Relaxed structures: F-43m AlP(110) on F-43m CuCl(110)

1 cell of AlP(110) on 1 of CuCl(110), with [1-10] along [1-10]; the film is strained by −2.5% and −2.5% in the plane and +1.6% along its normal. The learned potential PET-MAD placed the film on the substrate, for up to three pairs of terminations. DFT then relaxed up to 6 Å on each side of the interface, with the rest of the substrate held and the rest of the film rigid, and the same atoms of each slab alone.

The strained slab of F-43m AlP(110) alone (10 Al and 10 P atoms), relaxed in r2SCAN+rVV10:
20
Lattice="3.7683 0 0 0 5.3291 0 0 0 32" pbc="T T F"
P 0.033 3.76 6.944
Al 1.917 2.622 7.574
Al 0.034 4.875 9.027
P 1.918 0.924 9.149
Al 1.918 2.239 11.113
P 0.034 3.621 11.062
P 1.918 0.926 13.056
Al 0.032 4.889 13.056
Al 1.916 2.224 15.019
P 0.034 3.591 15.019
P 1.918 0.926 16.982
Al 0.032 4.889 16.982
Al 1.916 2.224 18.945
P 0.034 3.591 18.945
P 1.919 0.955 20.927
Al 0.035 4.911 20.876
P 0.037 3.593 22.834
Al 1.921 2.224 22.951
Al 0.033 5.303 24.393
P 1.918 1.096 25.027
